Relaxed structures from a DFT study of gaseous VO2Br; name: bromodioxovanadium

They can include metastable forms and fragments. An ion may have rearranged or come apart. Learned potentials proposed many of the starting structures.

The neutral form of VO2Br (1 Br, 2 O and 1 V atoms, singlet), relaxed in ωB97X-D3(BJ):
4
pbc="F F F"
V -0.24 0.064 0.124
O -0.741 1.134 -0.898
O 0.346 0.759 1.394
Br 0.635 -1.957 -0.62

The cation of VO2Br (1 Br, 2 O and 1 V atoms, charge +1, doublet), relaxed in ωB97X-D3(BJ):
4
pbc="F F F"
V -0.544 0.1 0.252
O -0.562 1.099 -0.924
O 0.403 0.677 1.325
Br 0.704 -1.876 -0.654

The anion of VO2Br (1 Br, 2 O and 1 V atoms, charge -1, doublet), relaxed in ωB97X-D3(BJ):
4
pbc="F F F"
V -0.053 0.178 0.054
O -0.889 1.144 -0.945
O 0.317 0.75 1.526
Br 0.624 -2.072 -0.636
